Relaxed point defects in NbNiGe (Pnma)

Each is one defect in a periodic cell, named by the atoms that it adds and removes. Nearby atoms may have rearranged, and its site needn't be the most stable one. Unless it was free, the lattice is the bulk crystal's, which may come from another functional.

One Nb vacancy (Ge16Nb15Ni16), relaxed in PBEsol:
47
Lattice="-6.2457 0 7.1366 -6.2457 0 -7.1366 6.2457 -7.4975 0" pbc="T T T"
Ge -1.598 -4.764 -6.262
Nb -3.024 -2.814 -4.865
Ge -4.915 -0.863 -4.537
Ni -0.963 -4.635 -4.01
Ni -7.209 -0.988 -4.01
Ni -5.336 -2.752 -3.153
Ni 0.946 -6.56 -3.119
Ge -1.421 -6.56 -2.761
Ge -7.711 -2.818 -2.704
Ge -1.465 -2.805 -2.704
Nb -3.297 -0.896 -2.362
Nb -3.292 -4.716 -2.272
Nb -9.538 -0.907 -2.272
Nb -6.386 -4.661 -1.326
Nb -0.16 -4.695 -1.296
Nb -6.406 -0.928 -1.296
Ge 1.687 -6.56 -0.854
Ge -4.546 -2.772 -0.892
Ge -4.659 -6.56 -0.692
Ni -2.227 -6.56 -0.478
Ni 4.028 -6.56 -0.444
Ni -8.457 -2.861 -0.448
Ni -2.211 -2.762 -0.448
Ni 2.215 -4.692 0.45
Ni -4.056 -4.624 0.414
Ni -10.302 -0.999 0.414
Ni -4.03 -0.931 0.45
Ge -1.74 -4.676 0.815
Ge -7.985 -0.947 0.815
Ge -1.598 -0.859 0.874
Nb -6.124 -2.784 1.247
Nb 0.122 -2.839 1.247
Nb 0.114 -6.56 1.279
Nb -2.981 -6.56 2.292
Nb 3.204 -6.56 2.285
Nb -3.024 -2.809 2.272
Ge -4.915 -4.761 2.6
Ge 1.373 -4.681 2.729
Ge -4.872 -0.942 2.729
Ni -0.993 -4.672 3.078
Ni -7.238 -0.951 3.078
Ni -5.336 -2.871 3.983
Ni 0.991 -6.56 4.068
Ge -1.379 -6.56 4.419
Nb -3.297 -4.727 4.774
Nb -6.386 -0.962 5.811
Ge -4.546 -2.851 6.244
